Relaxed structures: R-3m YOF(0001) on P63/mmc WS2(0001)

3 cells of YOF(0001) on 4 of WS2(0001), with [1-100] along [11-20]; the film is strained by −3.4% and −3.4% in the plane and +3.6% along its normal. The learned potential PET-MAD placed the film on the substrate, for up to three pairs of terminations. DFT then relaxed up to 6 Å on each side of the interface, with the rest of the substrate held and the rest of the film rigid, and the same atoms of each slab alone.

The interface (18 F, 18 O, 32 S, 16 W and 18 Y atoms), relaxed in r2SCAN+rVV10:
102
Lattice="6.3348 0 0 -3.1674 5.4861 0 0 0 56" pbc="T T F"
S 1.585 0.913 6.638
S 4.752 0.913 6.638
S 0.001 3.656 6.638
S 3.169 3.656 6.638
W -0.001 1.827 8.2
W 3.167 1.827 8.2
W -1.584 4.57 8.2
W 1.583 4.57 8.2
S 1.584 0.914 9.762
S 4.751 0.914 9.762
S 0 3.657 9.762
S 3.168 3.657 9.762
S 0 1.829 12.815
S 3.167 1.829 12.815
S -1.584 4.572 12.815
S 1.584 4.572 12.815
W 1.584 0.914 14.377
W 4.751 0.914 14.377
W 0 3.657 14.377
W 3.167 3.657 14.377
S 0 1.829 15.938
S 3.167 1.829 15.938
S -1.584 4.572 15.938
S 1.584 4.572 15.938
S 1.584 0.914 19.025
S 4.751 0.914 19.025
S 0 3.657 19.025
S 3.167 3.657 19.025
W 0 1.829 20.586
W 3.167 1.829 20.586
W -1.584 4.572 20.586
W 1.584 4.572 20.586
S 1.584 0.914 22.148
S 4.751 0.914 22.148
S 0 3.657 22.148
S 3.167 3.657 22.148
S 0.008 1.853 25.204
S 3.174 1.86 25.201
S -1.578 4.599 25.205
S 1.585 4.597 25.203
W 1.594 0.942 26.767
W 4.757 0.941 26.764
W 0.003 3.681 26.768
W 3.172 3.688 26.766
S 0.01 1.848 28.328
S 3.18 1.865 28.323
S -1.579 4.601 28.336
S 1.58 4.597 28.327
F 2.663 1.111 31.181
F -0.5 2.966 31.17
F 2.689 4.788 31.172
Y 4.785 1.127 32.292
Y 1.616 2.955 32.292
Y -1.551 4.784 32.286
O 0.559 1.13 32.907
O 3.727 2.952 32.904
O 0.565 4.783 32.905
O 4.785 1.127 34.594
O 1.618 2.955 34.595
O -1.55 4.784 34.592
Y 0.562 1.126 35.205
Y 3.729 2.956 35.205
Y 0.562 4.784 35.204
F 2.674 1.126 36.306
F -0.494 2.956 36.306
F 2.673 4.784 36.306
F 0.562 1.126 37.681
F 3.73 2.955 37.681
F 0.562 4.783 37.681
Y 2.673 1.126 38.783
Y -0.494 2.955 38.783
Y 2.673 4.784 38.783
O 4.784 1.126 39.389
O 1.617 2.954 39.389
O -1.551 4.783 39.389
O 2.673 1.126 41.114
O -0.494 2.955 41.114
O 2.673 4.784 41.114
Y 4.785 1.127 41.72
Y 1.618 2.955 41.72
Y -1.55 4.784 41.72
F 0.562 1.126 42.822
F 3.729 2.954 42.822
F 0.562 4.783 42.822
F 4.785 1.126 44.184
F 1.618 2.955 44.184
F -1.55 4.783 44.184
Y 0.562 1.126 45.297
Y 3.73 2.955 45.297
Y 0.562 4.784 45.297
O 2.673 1.126 45.907
O -0.494 2.954 45.907
O 2.673 4.783 45.907
O 0.563 1.125 47.603
O 3.73 2.954 47.603
O 0.563 4.782 47.603
Y 2.674 1.125 48.223
Y -0.493 2.954 48.223
Y 2.674 4.782 48.223
F 4.786 1.127 49.355
F 1.619 2.955 49.355
F -1.549 4.784 49.355

The strained slab of R-3m YOF(0001) alone (18 F, 18 O and 18 Y atoms), relaxed in r2SCAN+rVV10:
54
Lattice="6.3348 0 0 -3.1674 5.4861 0 0 0 32" pbc="T T F"
F 2.676 1.139 6.906
F -0.491 2.968 6.907
F 2.676 4.797 6.907
Y 4.787 1.139 8.039
Y 1.62 2.968 8.039
Y -1.547 4.796 8.039
O 0.564 1.139 8.656
O 3.732 2.968 8.656
O 0.564 4.796 8.656
O 4.787 1.14 10.345
O 1.62 2.968 10.345
O -1.548 4.797 10.345
Y 0.564 1.14 10.96
Y 3.731 2.968 10.96
Y 0.564 4.797 10.96
F 2.676 1.139 12.062
F -0.492 2.968 12.062
F 2.676 4.797 12.062
F 0.564 1.139 13.442
F 3.731 2.968 13.442
F 0.564 4.797 13.442
Y 2.675 1.14 14.545
Y -0.492 2.968 14.545
Y 2.675 4.797 14.545
O 4.786 1.139 15.151
O 1.618 2.968 15.151
O -1.549 4.796 15.151
O 2.675 1.14 16.875
O -0.492 2.969 16.875
O 2.675 4.797 16.875
Y 4.787 1.14 17.482
Y 1.619 2.969 17.482
Y -1.548 4.797 17.482
F 0.564 1.139 18.584
F 3.731 2.968 18.584
F 0.564 4.796 18.584
F 4.787 1.139 19.946
F 1.62 2.968 19.946
F -1.548 4.797 19.946
Y 0.564 1.14 21.059
Y 3.732 2.969 21.059
Y 0.564 4.797 21.059
O 2.675 1.139 21.669
O -0.492 2.968 21.669
O 2.675 4.797 21.669
O 0.565 1.138 23.364
O 3.732 2.967 23.364
O 0.565 4.796 23.364
Y 2.676 1.139 23.985
Y -0.491 2.967 23.985
Y 2.676 4.796 23.985
F 4.788 1.14 25.117
F 1.621 2.969 25.117
F -1.547 4.797 25.117
